Relaxed structures: amorphous SiO2/HfO2 with an oxide layer of 75% Ba and 25% Pa

Each slab has the added oxide between SiO2 below and HfO2 above. Learned potentials melted, quenched and relaxed it. DFT then relaxed only its middle, for up to 12 steps.

A slab (Ba6Hf24O107Pa2Si24), relaxed in r2SCAN:
163
Lattice="10.5 0 0 0 10.5 0 0 0 30" pbc="T T F"
O 8.34 2.939 5.296
O 9.342 5.638 5.535
O 2.795 9.296 5.726
O 4.373 0.968 5.884
O 0.444 3.66 5.894
O 0.24 7.899 5.86
Si 9.357 4.074 5.982
O 2.63 5.498 6.001
O 7.881 7.636 6.257
O 5.598 9.187 6.306
O 5.832 3.13 6.425
Si 9.432 7.019 6.403
Si 4.148 9.952 6.432
O 2.979 3.093 6.501
Si 1.805 4.212 6.626
O 5.072 6.774 6.594
Si 1.552 8.604 6.599
Si 4.413 2.364 6.732
Si 7.42 2.819 6.704
Si 6.339 7.835 6.871
Si 3.541 6.37 7.049
O 8.438 3.956 7.38
O 2.469 7.542 7.464
O 0.802 9.751 7.463
O 7.462 1.465 7.638
O 9.897 6.681 7.943
O 3.784 10.035 8.024
O 1.189 4.68 8.083
O 4.423 2.023 8.321
O 3.766 5.393 8.324
O 6.7 7.83 8.448
Si 0.62 0.262 8.702
O 9.77 1.144 8.688
O 1.883 1.278 8.702
Si 3.447 0.871 8.886
Si 0.252 5.694 8.944
Si 8.202 1.289 9.092
Si 6.501 6.966 9.835
O 8.014 2.738 9.875
O 9.839 4.749 9.909
O 0.777 6.942 9.886
O 7.795 10.457 9.912
Si 3.984 5.213 9.973
O 7.369 5.574 9.999
O 0.737 9.822 9.976
O 4.941 6.647 10.211
O 3.687 0.568 10.431
Si 8.348 4.271 10.371
O 4.878 4.088 10.677
O 2.556 5.145 10.687
Si 0.503 8.382 10.652
O 6.856 8.153 10.905
O 9.381 8.391 10.907
Si 8.032 9.269 11.026
Ba 4.045 8.833 11.734
Ba 2.764 2.563 11.792
O 1.48 8.337 11.887
O 8.355 4.17 12.016
Ba 0.966 5.86 12.509
O 7.939 9.983 12.46
O 0.307 3.43 12.868
Ba 5.705 4.987 13.021
Si 9.266 3.381 13.22
O 8.749 1.831 13.256
O 3.399 6.19 13.419
O 10.379 10.084 13.372
Si 8.88 0.254 13.533
O 6.004 7.46 13.598
O 4.244 1.872 13.76
O 2.355 0.046 14.123
O 4.93 9.804 14.2
Si 1.099 9.545 14.339
O 1.777 8.045 14.44
Si 3.883 0.583 14.614
O 8.803 4.179 14.588
Si 2.939 6.883 14.771
Si 5.531 8.367 14.793
O 8.338 10.45 15.025
O 4.174 7.683 15.537
O 2.163 5.848 15.735
O 9.035 7.001 15.706
O 0.333 9.575 15.809
O 6.648 8.632 15.987
O 3.931 0.643 16.207
Hf 8.962 8.918 16.153
Pa 8.626 5.144 16.602
Ba 6.286 1.047 16.909
O 6.671 6.078 16.908
O 7.222 3.672 17.079
Ba 2.534 9.062 17.295
O 4.035 4.521 17.417
Hf 2.112 5.232 17.627
O 0.006 4.307 17.706
O 0.587 6.931 17.872
Hf 6.568 7.861 17.998
O 8.248 9.233 17.989
Hf 5.738 4.6 18.247
O 5.207 9.277 18.202
O 3.172 6.758 18.411
O 2.174 3.206 18.683
O 8.476 6.447 18.766
O 8.729 2.729 19.034
O 5.36 2.721 19.163
O 5.729 6.404 19.284
O 10.49 9.92 19.44
O 3.094 10.112 19.486
Pa 0.191 3.216 19.616
Hf 0.043 6.75 19.689
O 6.832 0.531 19.826
O 1.475 5.295 19.849
Hf 3.526 2.742 20.142
O 6.876 8.437 20.112
Hf 5.073 9.819 20.106
Hf 8.56 9.812 20.088
O 6.901 4.426 20.28
Hf 3.194 6.539 20.329
Hf 7.364 2.453 20.409
O 1.514 1.652 20.547
Hf 7.47 6.336 20.48
O 1.559 7.898 20.512
Hf 1.551 10.048 20.621
O 3.965 4.609 20.8
O 9.579 4.859 20.772
O 9.105 1.173 20.939
O 9.257 7.971 20.87
O 4.288 8.137 20.943
O 4.417 1.119 20.969
O 2.835 2.886 22.499
O 8.086 2.886 22.49
O 2.836 6.385 22.501
O 8.087 6.386 22.489
O 2.835 9.888 22.5
O 8.086 9.887 22.49
O 0.114 2.883 22.69
O 5.361 2.882 22.695
O 0.114 6.383 22.688
O 5.361 6.381 22.693
O 0.112 9.882 22.691
O 5.361 9.882 22.695
Hf 4.248 1.133 22.987
Hf 9.5 1.132 22.975
Hf 4.248 4.631 22.986
Hf 9.5 4.633 22.974
Hf 4.249 8.132 22.985
Hf 9.501 8.132 22.974
Hf 1.583 2.881 24.082
Hf 6.837 2.881 24.077
Hf 1.582 6.381 24.082
Hf 6.837 6.381 24.076
Hf 1.583 9.881 24.083
Hf 6.837 9.881 24.077
O 8.13 1.135 24.447
O 8.13 4.634 24.445
O 8.129 8.133 24.444
O 0.436 1.132 24.503
O 2.877 1.135 24.459
O 5.69 1.131 24.508
O 0.436 4.633 24.504
O 2.877 4.632 24.458
O 5.69 4.632 24.508
O 0.435 8.131 24.505
O 2.878 8.134 24.456
O 5.689 8.131 24.508

A slab (Ba6Hf24O107Pa2Si24), relaxed in r2SCAN:
163
Lattice="10.5 0 0 0 10.5 0 0 0 30" pbc="T T F"
O 6.88 1.986 5.497
O 9.453 3.037 5.487
O 0.9 5.006 5.59
O 8.8 5.603 5.711
O 7.811 8.13 5.732
O 8.746 0.333 5.87
O 3.539 5.602 5.888
O 6.226 5.941 5.99
O 4.389 0.881 6.149
Si 8.409 1.913 6.073
Si 9.922 4.499 6.107
O 1.839 7.519 6.101
O 4.967 3.49 6.196
Si 7.684 6.596 6.333
Si 5.539 1.998 6.42
Si 2.026 5.938 6.354
O 10.185 8.838 6.419
O 2.057 10.131 6.401
Si 4.941 5.082 6.507
Si 8.664 9.329 6.48
Si 1.22 8.806 6.844
Si 3.386 0.126 7.191
O 8.416 2.32 7.644
O 10.035 4.465 7.736
O 7.998 6.759 7.948
O 3.985 9.291 7.877
O 5.978 1.661 7.966
O 1.813 5.718 7.955
O 8.048 9.364 8
O 4.933 5.23 8.11
O 3.024 1.074 8.434
O 1.68 3.224 8.533
O 1.264 8.725 8.465
Si 0.859 4.606 8.65
O 5.887 7.891 8.659
Si 7.259 2.281 8.759
Si 7.469 8.053 8.8
Si 4.512 8.521 9.178
Si 2.718 2.317 9.362
O 6.654 3.675 9.434
Si 5.135 4.337 9.448
O 4.077 3.149 9.607
O 3.528 7.34 9.647
O 7.952 1.39 9.921
O 10.191 10.192 9.874
Si 0.736 8.941 9.99
O 0.412 4.934 10.13
O 0.146 7.506 10.445
O 7.761 8.169 10.394
O 4.753 9.531 10.421
Si 9.228 0.731 10.702
O 2.136 1.701 10.707
O 4.839 5.324 10.733
Si 3.716 6.498 11.021
Si 0.608 6.128 11.211
O 1.781 9.242 11.242
O 10.108 1.904 11.364
O 2.248 6.104 11.544
O 8.57 10.293 11.837
Si 7.814 8.882 11.865
Si 1.146 2.013 11.967
Si 4.772 9.081 11.975
O 4.424 7.495 12.098
O 10.24 5.848 12.487
O 6.295 9.268 12.486
O 1.547 3.326 12.68
Si 2.086 9.803 12.75
O 3.729 9.959 12.841
Ba 7.756 5.117 12.902
O 1.336 0.703 12.961
O 8.337 7.926 13.015
O 6.951 3.092 14.029
O 1.684 8.981 14.091
Ba 1.1 4.935 14.348
O 6.59 6.562 14.688
Pa 7.124 8.477 14.887
O 7.892 10.491 14.913
O 2.749 6.745 15.093
O 9.752 2.35 15.152
Hf 7.755 1.999 15.305
Si 1.791 7.955 15.417
O 0.217 7.541 15.641
O 5.31 8.801 15.681
O 9.177 4.925 16.08
Ba 10.29 10.34 16.089
Ba 3.939 0.348 16.181
Ba 4.769 6.14 16.455
O 6.17 1.502 16.571
O 2.197 8.879 16.721
O 1.311 1.861 16.923
Hf 10.271 3.312 16.879
O 8.095 7.928 16.893
Hf 9.641 6.542 17.079
O 0.944 5.077 17.235
O 8.51 2.476 17.419
O 8.337 10.179 18.369
Pa 6.97 1.379 18.534
O 0.38 7.423 18.509
O 5.721 7.027 18.625
O 5.772 9.944 18.638
O 0.505 10.291 18.635
O 2.91 6.704 18.669
O 6.035 3.312 18.812
Hf 7.219 8.374 18.835
O 3.098 0.135 18.941
Hf 1.577 1.605 18.93
O 0.315 3.275 18.907
Hf 1.957 8.669 18.873
O 8.605 6.361 18.95
O 3.006 3.1 19.072
Hf 1.806 4.894 19.124
Ba 8.533 3.981 20.222
Hf 4.495 6.782 20.206
Hf 9.65 10.426 20.211
O 8.296 1.419 20.26
Hf 4.693 3.5 20.266
Hf 9.923 7.125 20.29
Hf 4.59 10.103 20.285
O 3.336 8.51 20.372
O 8.549 8.626 20.385
O 3.372 5.081 20.49
O 5.394 1.513 20.621
O 0.527 5.378 20.61
O 0.672 1.311 20.734
O 5.876 8.524 20.749
O 0.681 8.681 20.704
O 5.889 5.11 20.793
O 4.621 3.333 22.396
O 9.871 3.328 22.388
O 4.621 6.833 22.395
O 9.869 6.831 22.388
O 4.623 10.335 22.396
O 9.872 10.333 22.392
O 1.901 3.334 22.583
O 7.15 3.335 22.59
O 1.901 6.832 22.588
O 7.151 6.836 22.595
O 1.902 10.332 22.587
O 7.152 10.337 22.59
Hf 0.787 1.582 22.869
Hf 6.036 1.586 22.879
Hf 0.788 5.081 22.87
Hf 6.039 5.085 22.88
Hf 0.789 8.582 22.871
Hf 6.039 8.586 22.878
Hf 3.372 3.332 23.979
Hf 8.626 3.332 23.977
Hf 3.375 6.831 23.98
Hf 8.629 6.833 23.979
Hf 3.374 10.332 23.979
Hf 8.626 10.335 23.979
O 9.924 1.583 24.348
O 9.924 5.081 24.345
O 9.925 8.578 24.347
O 2.229 1.585 24.395
O 4.672 1.583 24.355
O 7.481 1.586 24.404
O 2.229 5.082 24.4
O 4.673 5.084 24.354
O 7.483 5.083 24.406
O 2.23 8.583 24.401
O 4.673 8.582 24.351
O 7.482 8.589 24.405

A slab (Ba6Hf24O107Pa2Si24), relaxed in r2SCAN:
163
Lattice="10.5 0 0 0 10.5 0 0 0 30" pbc="T T F"
O 8.882 0.385 5.128
O 0.942 1.291 5.221
O 6.196 0.616 5.44
O 3.593 0.827 5.355
O 0.524 9.231 5.351
O 0.556 6.672 5.582
Si 10.387 0.167 5.708
O 7.774 2.646 5.921
O 2.601 3.229 5.863
Si 7.65 1.052 5.974
Si 2.325 1.642 5.964
O 9.667 4.363 6.079
O 2.803 8.039 6.087
Si 1.197 8.036 6.203
Si 4.857 0.524 6.339
O 7.023 5.058 6.344
O 5.389 7.23 6.27
Si 0.125 5.529 6.649
Si 8.195 3.984 6.7
O 4.294 5.002 6.675
Si 5.708 5.776 6.932
Si 4.173 8.086 6.947
O 4.696 9.592 7.04
Si 2.924 4.26 7.078
O 10.269 0.291 7.318
O 1.544 5.079 7.309
O 7.701 0.554 7.526
O 2.305 1.253 7.567
O 4.858 1.587 7.596
O 9.619 6.216 7.742
O 0.794 8.129 7.8
O 8.791 8.791 8.222
Si 8.999 10.402 8.228
O 8.339 3.732 8.297
O 3.883 7.493 8.441
Si 3.509 1.893 8.474
O 3.242 3.494 8.483
O 5.988 5.991 8.519
Si 9.894 7.629 8.479
Si 4.994 6.824 9.513
O 10.299 2.554 9.568
Si 9.016 3.543 9.699
O 9.31 0.219 9.808
O 3.613 1.276 9.958
O 9.854 7.398 10.109
O 9.666 4.854 10.312
O 4.006 5.863 10.353
O 5.63 7.94 10.444
Si 10.266 1.296 10.578
O 7.871 2.875 10.62
O 1.269 0.805 10.85
Si 9.495 6.192 11.166
Ba 3.293 8.884 11.207
Si 2.668 1.584 11.289
O 2.587 3.179 11.486
O 8 6.194 11.82
Hf 3.825 4.726 11.944
O 9.683 1.766 12.046
Si 8.11 2.362 12.157
O 5.824 4.704 12.173
O 0.014 6.116 12.396
Ba 7.125 8.758 12.531
O 3.191 0.783 12.552
O 7.15 1.189 12.587
O 1.47 8.327 12.747
O 2.502 5.906 12.777
Si 7.197 5.152 12.904
O 8.13 3.753 13.05
Si 1.23 6.848 13.241
O 4.572 8.761 13.582
O 3.915 3.823 13.859
Ba 5.196 1.432 14.036
Ba 0.92 3.81 14.003
O 9.211 8.804 13.979
O 6.987 5.964 14.252
Ba 1.062 10.002 14.557
O 0.924 6.531 14.793
O 4.327 6.344 14.872
Si 4.314 8.007 14.97
Si 4.144 4.743 15.169
Si 8.93 8.612 15.54
O 0.68 1.847 15.725
O 5.531 4.294 15.936
O 5.666 8.234 15.912
O 3.072 8.506 15.889
O 8.553 7.027 15.998
O 7.851 9.692 16.02
O 2.853 4.425 16.085
O 10.227 4.638 16.253
O 8.161 2.647 16.385
O 10.351 8.589 16.366
O 5.483 1.036 16.533
Pa 6.553 6.359 16.635
Hf 0.032 6.56 16.727
Hf 10.108 2.867 16.987
Hf 6.413 9.797 17.444
Ba 2.993 1.114 17.472
Pa 6.479 2.761 17.555
O 4.425 6.308 17.767
O 7.352 4.847 17.925
O 1.682 6.385 18.005
Hf 3.184 8.133 18.034
Hf 3.173 4.682 18.092
O 7.15 7.936 18.087
O 1.455 3.195 18.17
O 1.723 9.539 18.23
O 4.587 9.451 18.21
O 7.32 0.884 18.259
O 4.509 3.208 18.254
O 9.621 6.412 18.724
O 9.449 2.74 18.95
O 9.494 9.811 19.173
Hf 8.434 4.636 19.818
Hf 8.459 8.084 19.801
Hf 8.508 0.964 19.895
O 2.438 1.153 20.019
O 7.12 2.938 20.02
O 2.572 4.688 20.021
O 2.647 7.883 20.003
Hf 0.951 9.83 20.041
Hf 0.99 2.812 20.12
Hf 1 6.349 20.057
O 7.153 9.76 20.223
O 7.335 6.297 20.28
O 10.43 4.62 20.468
O 10.476 1.108 20.59
O 0.004 8.014 20.562
O 4.516 2.827 21.359
O 4.549 6.322 21.353
O 4.503 9.829 21.361
Hf 3.527 1.072 21.843
O 7.933 1.129 21.829
O 7.984 4.475 21.823
O 7.993 8.089 21.835
O 2.037 2.901 21.915
Hf 3.583 4.585 21.924
O 2.025 6.315 21.923
Hf 3.574 8.072 21.907
O 2.019 9.775 21.889
Hf 6.467 2.826 22.186
Hf 6.466 6.33 22.186
Hf 6.467 9.827 22.189
O 5.577 1.077 22.811
O 10.052 2.817 22.843
O 5.578 4.578 22.804
O 10.051 6.323 22.845
O 5.576 8.077 22.813
O 10.051 9.821 22.854
Hf 8.99 4.576 23.546
Hf 8.989 1.075 23.559
Hf 8.989 8.076 23.555
O 2.629 1.073 23.732
O 2.631 4.577 23.731
O 2.633 8.076 23.742
Hf 1.302 2.822 23.779
Hf 1.303 6.324 23.781
Hf 1.304 9.821 23.785
O 7.774 2.825 23.905
O 7.772 6.32 23.901
O 7.772 9.821 23.912
O 0.263 1.076 24.628
O 0.264 4.571 24.619
O 0.262 8.07 24.626

A slab (Ba6Hf24O107Pa2Si24), relaxed in r2SCAN:
163
Lattice="10.5 0 0 0 10.5 0 0 0 30" pbc="T T F"
O 8.595 2.858 5.351
O 0.786 3.398 5.527
O 10.207 0.818 5.615
O 5.875 2.416 5.672
O 2.65 5.409 5.69
O 3.262 2.797 5.826
O 3.583 8.041 5.899
O 1.741 9.798 5.891
Si 10.053 2.413 5.953
O 4.184 0.282 6.111
Si 2.167 3.931 6.231
Si 7.246 3.088 6.252
O 9.866 8.601 6.309
Si 4.482 1.883 6.356
Si 0.245 10.005 6.426
O 7.181 4.684 6.535
O 5.073 6.066 6.463
Si 3.532 6.531 6.503
O 7.477 7.368 6.501
Si 3.209 9.513 6.487
Si 6.567 6.095 7.038
Si 8.673 8.107 7.333
O 10.048 2.59 7.563
O 7.49 2.323 7.661
O 4.572 2.184 7.946
O 2.063 4.099 7.865
O 2.935 6.519 8.024
O 0.291 10.341 8.016
O 3.147 9.309 8.089
O 8.343 9.506 8.128
Si 8.811 2.454 8.583
O 8.938 7.068 8.603
O 6.499 6.269 8.659
Si 2.335 5.307 8.936
Si 9.527 10.202 9.025
O 4.963 0.19 9.538
O 9.017 1.152 9.502
Si 4.963 1.822 9.484
O 8.547 3.667 9.542
O 1.01 6.024 9.536
Si 3.538 9.784 9.591
Si 7.894 6.364 9.767
O 2.329 0.319 10.051
O 6.279 2.539 10.105
O 3.123 4.809 10.259
O 9.83 9.402 10.351
O 9.161 5.631 10.577
O 3.941 2.157 10.721
Si 7.391 3.608 10.671
O 3.861 8.692 10.701
O 6.855 5.132 10.756
O 7.741 7.69 10.827
Si 0.146 6.055 10.911
Si 2.5 1.461 11.204
O 1.58 2.805 11.203
Ba 4.827 6.529 11.365
Si 9.129 8.405 11.397
Si 2.295 4.221 11.637
O 10.399 7.439 11.736
O 0.992 5.149 11.942
O 8.031 2.974 12.006
Ba 5.059 0.195 12.571
O 2.571 0.843 12.669
O 8.81 9.233 12.721
O 3.32 4.396 12.822
O 7.563 0.862 13.478
Si 8.076 2.424 13.523
O 6.477 8.982 13.94
Si 7.88 9.781 13.96
O 7.03 3.414 14.302
O 9.429 2.54 14.374
Ba 0.623 0.545 14.735
O 5.315 1.588 15.16
O 8.822 9.7 15.238
Ba 2.492 4.027 15.31
Si 5.986 3.034 15.525
O 10.294 5.085 15.564
Ba 5.796 7.002 15.624
O 3.641 8.465 15.582
O 5.01 4.279 15.703
O 2.849 1.226 15.833
Ba 9.71 7.54 16.239
Pa 9.16 3.791 16.439
Pa 4.314 0.177 16.526
O 7.042 2.676 16.75
O 2.071 6.444 16.736
Si 2.571 7.99 16.689
O 1.379 9.108 16.712
O 0.438 2.515 16.798
O 7.775 5.633 16.765
O 5.964 9.515 16.9
O 3.198 8.238 18.203
O 2.715 0.639 18.433
O 5.233 0.999 18.44
O 2.667 4.038 18.386
O 0.093 4.386 18.445
O 8.209 7.745 18.421
O 5.68 7.383 18.488
O 7.854 0.583 18.61
Hf 1.425 2.329 18.646
O 8.155 3.929 18.583
O 0.199 0.541 18.677
O 5.607 4.172 18.664
Hf 1.532 5.771 18.731
Hf 6.977 5.776 18.734
O 0.462 7.6 18.686
Hf 6.901 9.276 18.759
Hf 6.804 2.365 18.9
Hf 1.521 9.474 18.929
Hf 4.151 4.151 20.029
O 3.079 6.008 19.99
Hf 4.32 7.662 20.022
Hf 9.301 0.586 20.126
Hf 4.07 0.725 20.113
Hf 9.478 7.632 20.113
O 2.994 2.411 20.243
Hf 9.456 4.108 20.153
O 8.324 5.887 20.23
O 8.264 2.346 20.419
O 0.333 2.484 20.408
O 8.291 9.315 20.373
O 3.019 9.408 20.36
O 5.588 9.394 20.351
O 5.533 2.374 20.561
O 0.374 5.819 20.55
O 5.559 5.917 20.561
O 0.297 9.35 20.581
O 4.438 0.637 22.204
O 9.688 0.643 22.198
O 4.434 4.141 22.202
O 9.682 4.143 22.2
O 4.436 7.641 22.205
O 9.685 7.634 22.202
O 1.713 0.636 22.4
O 6.965 0.637 22.391
O 1.711 4.137 22.405
O 6.961 4.137 22.392
O 1.713 7.631 22.403
O 6.963 7.638 22.393
Hf 0.599 2.386 22.686
Hf 5.847 2.386 22.683
Hf 0.597 5.884 22.692
Hf 5.847 5.887 22.682
Hf 0.6 9.384 22.685
Hf 5.847 9.388 22.686
Hf 3.184 0.635 23.79
Hf 8.434 0.637 23.782
Hf 3.185 4.135 23.791
Hf 8.431 4.136 23.783
Hf 3.185 7.633 23.792
Hf 8.432 7.636 23.784
O 2.036 2.385 24.216
O 4.478 2.386 24.156
O 7.284 2.387 24.209
O 9.726 2.389 24.155
O 2.038 5.884 24.223
O 4.481 5.887 24.159
O 7.285 5.887 24.208
O 9.726 5.886 24.163
O 2.036 9.383 24.215
O 4.478 9.389 24.162
O 7.286 9.387 24.21
O 9.726 9.39 24.152

A slab (Ba6Hf24O107Pa2Si24), relaxed in r2SCAN:
163
Lattice="10.5 0 0 0 10.5 0 0 0 30" pbc="T T F"
O 2.804 2.815 5.425
O 8.186 3.61 5.407
O 4.209 0.537 5.636
O 5.684 2.677 5.573
O 0.268 4.088 5.746
O 9.304 6.249 5.663
O 7.726 0.898 5.791
O 0.856 7.983 5.848
Si 4.201 2.12 5.998
Si 7.235 2.443 6.081
Si 9.264 4.665 6.08
O 8.827 8.846 6.089
O 6.186 9.282 6.069
O 3.549 8.567 6.156
Si 1.425 3.113 6.317
Si 9.853 7.605 6.399
Si 4.667 9.713 6.457
Si 7.643 9.903 6.482
O 0.707 1.694 6.711
Si 2.077 8.446 6.832
O 1.689 9.894 7.436
O 4.124 2.274 7.604
O 8.797 4.752 7.635
O 7.365 2.613 7.703
O 1.978 3.761 7.702
Si 0.971 0.713 7.994
O 10.065 7.369 8.026
O 4.688 10.034 8.046
O 2.145 7.383 8.064
O 7.71 10.076 8.093
Si 2.926 2.761 8.571
Si 7.881 3.848 8.621
O 10.11 0.345 8.757
O 1.993 1.491 9.001
Si 0.854 7.152 9.029
Si 8.537 0.791 9.089
O 8.699 2.496 9.437
O 6.919 4.645 9.583
O 1.141 5.718 9.639
Si 4.651 9.572 9.619
O 3.691 3.496 9.754
O 6.021 8.721 9.826
O 3.423 8.612 10.109
O 0.837 8.295 10.186
O 4.527 0.346 10.62
O 8.067 0.368 10.608
O 0.875 3.439 10.745
Si 1.232 4.916 11.04
Si 2.13 8.76 11.088
Si 6.594 4.965 11.152
O 6.051 6.467 11.207
Si 6.427 8.063 11.247
Si 3.807 3.669 11.337
O 8.036 8.076 11.532
O 5.316 4.142 11.713
Ba 0.382 1.458 11.787
O 2.773 4.865 11.774
O 1.989 10.138 11.823
O 0.253 5.803 11.993
Si 7.624 0.809 12.119
O 3.665 2.271 12.131
O 7.884 4.662 12.055
Si 4.48 0.785 12.211
O 2.151 7.632 12.338
O 6.096 1.14 12.41
O 5.606 8.694 12.443
O 8.386 2.157 12.585
Si 0.713 7.029 12.913
O 10.19 8.303 12.994
Si 8.555 8.507 13.009
O 8.312 10.167 13.096
Si 8.148 3.624 13.326
O 4.037 0.235 13.634
Ba 4.517 6.873 13.648
O 9.561 3.856 14.081
O 6.934 3.763 14.341
O 7.883 7.849 14.289
O 1.528 2.025 14.372
O 0.965 6.457 14.368
Ba 1.883 9.93 14.712
Ba 4.566 2.827 14.947
Pa 0.522 3.187 15.616
O 3.118 7.77 15.597
O 2.312 4.45 15.793
Ba 7.285 10.094 15.809
Ba 7.677 5.889 15.983
Pa 1.766 6.469 16.344
O 10.282 1.353 16.493
O 5.237 4.925 16.46
O 0.392 8.099 16.617
O 5.537 1.241 16.735
O 10.28 4.94 16.685
O 6.082 8.204 16.916
O 3.513 6.537 18.235
O 3.59 2.961 18.268
O 0.941 3.069 18.261
Hf 4.752 4.742 18.283
O 8.992 9.959 18.32
O 1.119 10.066 18.326
O 8.931 2.982 18.432
O 8.911 6.587 18.41
Hf 10.369 1.236 18.504
Hf 4.951 1.425 18.544
O 0.941 6.419 18.514
Hf 5.003 8.076 18.468
Hf 10.414 8.34 18.537
O 4.052 9.971 18.523
Hf 10.175 4.723 18.752
O 6.049 3.341 19.009
O 6.033 6.152 19.024
O 6.619 0.988 19.626
O 6.553 8.499 19.753
Hf 7.696 2.823 19.935
Hf 2.324 3.016 19.916
Hf 7.688 6.69 19.948
Hf 2.485 10.023 19.897
Hf 2.371 6.5 20.006
Hf 7.87 9.98 19.986
O 1.265 1.279 20.084
O 1.274 8.304 20.087
O 1.088 4.688 20.251
O 3.681 4.773 20.339
O 8.662 4.763 20.331
O 9.063 1.225 20.391
O 3.762 1.309 20.404
O 3.76 8.148 20.41
O 9.058 8.263 20.422
O 2.578 2.994 22.063
O 7.829 3.002 22.066
O 2.583 6.5 22.062
O 7.831 6.498 22.068
O 2.582 10.005 22.067
O 7.833 9.998 22.067
O 5.107 2.997 22.26
O 10.357 2.999 22.263
O 5.109 6.5 22.264
O 10.359 6.498 22.256
O 5.111 9.999 22.258
O 10.359 9.998 22.265
Hf 3.996 4.748 22.546
Hf 3.997 8.25 22.548
Hf 3.992 1.247 22.55
Hf 9.245 1.248 22.551
Hf 9.243 4.749 22.551
Hf 9.245 8.247 22.551
Hf 1.33 2.997 23.65
Hf 1.331 6.497 23.646
Hf 6.578 2.997 23.651
Hf 6.582 6.498 23.654
Hf 1.331 9.998 23.652
Hf 6.58 9.998 23.65
O 2.624 1.25 24.026
O 7.872 1.251 24.021
O 2.625 4.747 24.016
O 7.874 4.75 24.026
O 7.875 8.248 24.024
O 2.625 8.25 24.018
O 0.182 1.249 24.078
O 5.431 1.248 24.077
O 5.433 4.748 24.075
O 0.184 4.751 24.076
O 0.184 8.245 24.077
O 5.434 8.252 24.078

A slab (Ba6Hf24O107Pa2Si24), relaxed in r2SCAN:
163
Lattice="10.5 0 0 0 10.5 0 0 0 30" pbc="T T F"
O 7.322 1.73 5.414
O 6.641 9.567 5.494
O 9.236 10.458 5.523
O 0.609 8.67 5.639
O 7.77 4.581 5.732
O 7.495 7.1 5.68
O 1.306 0.767 5.883
O 10.034 6.24 5.946
Si 7.697 0.242 5.966
O 2.22 6.694 6.14
O 4.83 7.526 6.082
Si 6.352 8.117 6.226
Si 0.179 10.134 6.177
Si 7.357 3.101 6.321
Si 8.454 5.959 6.322
O 3.028 2.708 6.353
O 4.219 4.967 6.442
Si 0.727 7.261 6.44
Si 3.73 6.478 6.706
O 5.844 3.1 6.938
Si 1.938 1.7 7.055
Si 4.263 3.494 7.109
O 8.655 2.882 7.249
O 7.672 0.173 7.601
O 6.643 8.289 7.809
O 0.143 10.117 7.808
O 0.671 2.4 7.856
O 8.443 6.073 7.955
O 0.541 7.594 8.04
O 2.887 0.908 8.141
O 3.634 6.554 8.304
Si 9.725 2.888 8.437
Si 7.491 9.409 8.61
O 3.903 3.24 8.701
Si 0.024 8.908 8.888
O 8.903 8.766 9.009
O 10.012 4.357 9.071
Si 3.571 1.774 9.328
Si 9.108 5.703 9.434
O 9.396 1.927 9.706
O 4.781 0.882 9.846
Si 3.722 5.992 9.83
O 5.145 5.249 10.006
O 6.951 9.975 10
O 7.765 5.3 10.317
O 10.004 6.633 10.342
O 0.605 9.368 10.31
O 2.54 4.959 10.407
O 2.665 2.169 10.614
O 3.675 7.29 10.815
Si 5.819 0.175 10.851
Si 6.362 5.391 11.072
Si 9.899 2.278 11.197
Si 2.182 3.593 11.254
O 0.559 3.415 11.389
O 5.087 9.462 11.648
O 6.322 1.357 11.839
O 6.044 6.827 11.83
Si 0.303 9.843 11.844
O 10.463 0.944 11.92
Si 4.743 7.849 11.951
O 8.627 2.784 12.053
O 6.309 4.075 12.057
Si 7.039 2.683 12.51
Ba 0.797 6.676 12.492
O 9.475 9.078 12.501
O 2.862 3.675 12.718
O 1.556 9.422 12.696
O 4.015 7.943 13.347
Ba 3.391 0.305 13.511
Si 8.929 9.245 14.035
O 7.107 2.52 14.082
O 0.912 4.58 14.213
O 7.515 9.993 14.177
Si 2.274 3.729 14.313
Ba 9.783 2.528 14.645
O 1.938 2.18 14.761
O 8.883 7.791 14.826
O 10.049 10.101 14.915
O 6.12 6.25 15.177
O 3.438 4.297 15.282
O 1.171 7.621 15.354
Ba 3.731 6.921 15.51
O 4.98 1.148 15.713
Ba 5.991 3.872 15.878
Pa 6.646 0.127 16.101
Hf 7.357 7.238 16.177
O 5.817 8.752 16.25
Pa 0.182 8.747 16.516
O 8.097 1.794 16.637
O 8.095 5.48 16.879
O 8.28 9.237 16.917
O 1.954 9.754 17.219
Ba 2.918 2.05 17.263
O 4.47 4.207 18.344
O 1.747 4.115 18.362
O 1.812 7.2 18.373
O 9.75 7.609 18.412
O 4.351 10.476 18.423
O 9.806 0.191 18.49
Hf 8.547 1.955 18.548
O 9.641 3.704 18.522
O 4.336 7.255 18.484
O 7.174 7.298 18.488
Hf 3.089 8.911 18.703
O 7.112 0.47 18.838
Hf 8.239 5.283 18.825
O 7.13 3.401 18.921
Hf 2.971 5.556 18.907
Hf 8.263 9.056 18.98
O 1.548 1.931 19.869
Hf 5.47 0.144 20.035
Hf 0.579 3.755 19.955
Hf 5.485 3.865 20.006
Hf 0.455 7.291 20.03
Hf 5.703 7.251 20.022
O 1.583 9.156 20.045
Hf 0.435 0.355 20.157
O 6.76 5.515 20.228
O 6.753 8.98 20.339
O 1.606 5.571 20.42
O 9.579 5.627 20.384
O 9.487 1.942 20.521
O 4.736 2.013 20.465
O 4.259 5.547 20.549
O 4.242 8.967 20.521
O 9.561 9.001 20.576
O 0.223 0.269 22.192
O 5.472 0.269 22.182
O 0.221 3.767 22.189
O 5.47 3.772 22.182
O 0.223 7.273 22.188
O 5.471 7.268 22.18
O 2.944 0.273 22.375
O 8.197 0.27 22.382
O 2.94 3.77 22.374
O 8.195 3.771 22.382
O 2.945 7.27 22.382
O 8.193 7.273 22.376
Hf 4.06 2.022 22.661
Hf 9.312 2.021 22.674
Hf 4.058 5.519 22.663
Hf 9.308 5.523 22.667
Hf 4.061 9.022 22.661
Hf 9.312 9.02 22.672
Hf 1.479 0.27 23.773
Hf 6.724 0.269 23.768
Hf 1.474 3.768 23.771
Hf 6.721 3.77 23.768
Hf 1.474 7.27 23.772
Hf 6.721 7.27 23.767
O 0.18 2.021 24.149
O 5.428 2.023 24.135
O 0.176 5.524 24.14
O 5.424 5.521 24.139
O 0.182 9.019 24.147
O 5.428 9.021 24.136
O 2.624 2.02 24.191
O 7.869 2.02 24.195
O 2.619 5.516 24.192
O 7.867 5.523 24.191
O 2.625 9.023 24.191
O 7.87 9.018 24.195
